Relaxed surfaces of RuNbO4 (Cmmm)

Miller indices refer to the conventional cell with roughly a = 6.7 Å, b = 6.6 Å, c = 6.0 Å. A slab's termination, or an adsorbate's site, needn't be the most stable one. Unless it was free, the lattice is the bulk crystal's, which may come from another functional.

A (010) slab (8 Nb, 32 O and 8 Ru atoms, net moment 11 μB), relaxed in r2SCAN with the first 20 atoms held:
48
Lattice="6.0889 0 0 0 6.6438 0 0 0 27.4123" pbc="T T F"
Ru 1.499 0 12.034
Ru 4.59 0 12.034
O 0 1.349 12.034
O 3.044 1.321 12.034
Nb 0 3.322 12.034
Nb 3.044 3.322 12.034
O 0 5.295 12.034
O 3.044 5.323 12.034
O 1.523 3.322 13.336
O 4.566 3.322 13.336
O 1.523 0 14.077
O 4.566 0 14.077
Nb 0 0 15.378
Nb 3.044 0 15.378
O 0 1.973 15.378
O 3.044 2.001 15.378
Ru 1.499 3.322 15.378
Ru 4.59 3.322 15.378
O 3.044 4.643 15.378
O 0 4.671 15.378
O 1.531 0 7.466
O 4.558 0 7.466
Nb 0 0 8.608
Nb 3.044 0 8.644
O 0 2.012 8.631
O 0 4.632 8.631
O 3.044 2.01 8.653
Ru 1.523 3.322 8.732
Ru 4.566 3.322 8.732
O 3.044 4.634 8.653
O 1.51 0 10.02
O 4.579 0 10.02
O 1.525 3.322 10.717
O 4.564 3.322 10.717
O 1.525 0 16.696
O 4.564 0 16.696
O 1.51 3.322 17.392
O 4.579 3.322 17.392
Ru 1.523 0 18.68
Ru 4.566 0 18.68
O 0 1.31 18.781
O 3.044 1.312 18.759
Nb 0 3.322 18.804
Nb 3.044 3.322 18.769
O 0 5.334 18.781
O 3.044 5.331 18.759
O 1.531 3.322 19.946
O 4.558 3.322 19.946

A (130) slab (10 Nb, 40 O and 10 Ru atoms, net moment 10.4 μB), relaxed in r2SCAN with the first 24 atoms held:
60
Lattice="6.0889 0 0 0 10.5116 0 0 0 25.9518" pbc="T T F"
Nb 0 5.235 10.989
Nb 3.044 5.235 10.989
O 0 7.106 11.616
O 3.044 7.132 11.625
O 1.523 1.436 11.868
O 4.566 1.436 11.868
Ru 1.499 8.385 12.045
Ru 4.59 8.385 12.045
O 1.523 4.822 12.222
O 4.566 4.822 12.222
O 3.044 9.637 12.466
O 0 9.664 12.474
Nb 0 1.023 13.102
Nb 3.044 1.023 13.102
O 0 2.893 13.73
O 3.044 2.919 13.738
O 1.523 7.735 13.982
O 4.566 7.735 13.982
Ru 1.499 4.172 14.159
Ru 4.59 4.172 14.159
O 1.523 0.609 14.335
O 4.566 0.609 14.335
O 3.044 5.424 14.579
O 0 5.451 14.588
O 0 5.26 7.227
O 3.044 5.406 7.249
O 1.534 9.846 7.724
O 4.555 9.846 7.724
Ru 1.502 6.228 7.828
Ru 4.586 6.228 7.828
O 0 7.565 8.182
O 3.044 7.561 8.274
Nb 3.044 9.401 8.818
Nb 0 9.466 8.789
O 0 0.877 9.453
O 3.044 0.872 9.47
O 1.524 5.642 9.731
O 4.565 5.642 9.731
Ru 1.531 2.054 9.973
Ru 4.558 2.054 9.973
O 1.5 9.038 10.15
O 4.589 9.038 10.15
O 0 3.351 10.328
O 3.044 3.36 10.345
Nb 3.044 7.267 15.244
Nb 0 7.267 15.312
O 0 9.184 15.906
O 3.044 9.237 15.908
O 1.497 3.631 16.102
O 4.592 3.631 16.102
Ru 1.499 10.432 16.222
Ru 4.59 10.432 16.222
O 1.534 6.922 16.403
O 4.555 6.922 16.403
O 3.044 1.266 16.785
O 0 1.249 16.903
Nb 3.044 3.021 17.272
Nb 0 3.016 17.37
O 1.547 3.125 18.508
O 4.542 3.125 18.508

A (021) slab (16 Nb, 64 O and 16 Ru atoms, net moment 22 μB), relaxed in r2SCAN with the first 30 atoms held:
96
Lattice="7.6999 0 0 1.9673 11.9874 0 0 0 26.5026" pbc="T T F"
O 1.594 0.762 11.449
O 6.428 6.756 11.449
Ru 3.115 5.172 11.763
Ru 7.949 11.166 11.763
O 7.539 3.605 12.099
O 4.673 9.599 12.099
O 6.634 0.955 12.507
Nb 5.771 2.76 12.507
O 4.908 4.565 12.507
O 3.768 6.948 12.507
Nb 2.905 8.753 12.507
O 2.041 10.558 12.507
O 4.003 1.914 12.915
O 8.836 7.908 12.915
Ru 0.726 0.347 13.251
Ru 5.56 6.341 13.251
O 2.248 4.757 13.565
O 7.081 10.751 13.565
O 1.33 2.131 13.973
Nb 8.178 3.911 13.973
O 7.327 5.691 13.973
O 6.163 8.125 13.973
Nb 5.312 9.905 13.973
O 4.461 11.685 13.973
O 6.409 3.065 14.38
O 3.543 9.059 14.38
Ru 3.097 1.481 14.694
Ru 7.93 7.475 14.694
O 4.654 5.908 15.03
O 9.488 11.902 15.03
O 4.622 3.91 7.458
O 0.135 0.276 7.756
O 5.175 6.288 7.757
O 5.287 1.19 8.034
O 2.634 7.058 7.984
O 9.094 9.722 7.972
Nb 8.037 11.248 8.199
Ru 3.703 2.431 8.334
Nb 3.429 5.402 8.252
O 2.174 3.973 8.587
Ru 5.982 3 8.705
Ru 3.038 8.88 8.659
O 6.441 10.489 8.66
O 2.627 1.045 9.117
O 7.583 7.38 9.21
Nb 0.828 0.458 9.428
O 6.786 4.654 9.42
Nb 5.913 6.595 9.405
O 3.661 10.556 9.45
O 7.765 2.294 9.529
O 4.852 8.285 9.5
O 4.073 5.609 10.002
O 8.738 11.578 9.976
Ru 0.836 4.007 10.284
Ru 5.495 10.016 10.277
O 5.232 2.419 10.721
O 2.24 8.457 10.704
Nb 3.35 1.575 10.969
O 1.388 5.828 10.98
Nb 8.179 7.62 11.045
O 2.54 3.367 11.131
O 7.302 9.417 11.068
O 6.196 11.788 11.056
O 3.654 3.288 15.336
O 2.006 6.879 15.425
O 8.628 9.227 15.406
Nb 7.763 11.007 15.426
O 4.835 0.861 15.496
Nb 2.922 5.11 15.489
O 0.957 4.19 15.824
O 5.996 10.194 15.778
Ru 5.411 2.677 16.166
Ru 2.742 8.65 16.204
O 2.164 1.042 16.459
O 7.195 7.091 16.487
O 6.149 4.374 16.904
O 7.174 1.969 17.006
Nb 5.414 6.28 17.046
O 4.546 8.056 16.976
O 3.409 10.379 17.001
Nb 0.297 0.176 17.089
O 8.348 11.265 17.263
O 3.657 5.61 17.37
Ru 7.927 3.751 17.649
O 1.782 8.221 17.837
Ru 5.182 9.792 17.796
O 4.044 2.743 17.94
Ru 2.549 4.298 18.148
Nb 2.85 1.244 18.191
Nb 7.899 7.421 18.244
O 0.977 5.556 18.37
O 6.761 8.968 18.489
O 5.669 11.654 18.462
O 1.118 0.418 18.732
O 6.143 6.41 18.712
O 1.544 2.855 18.872
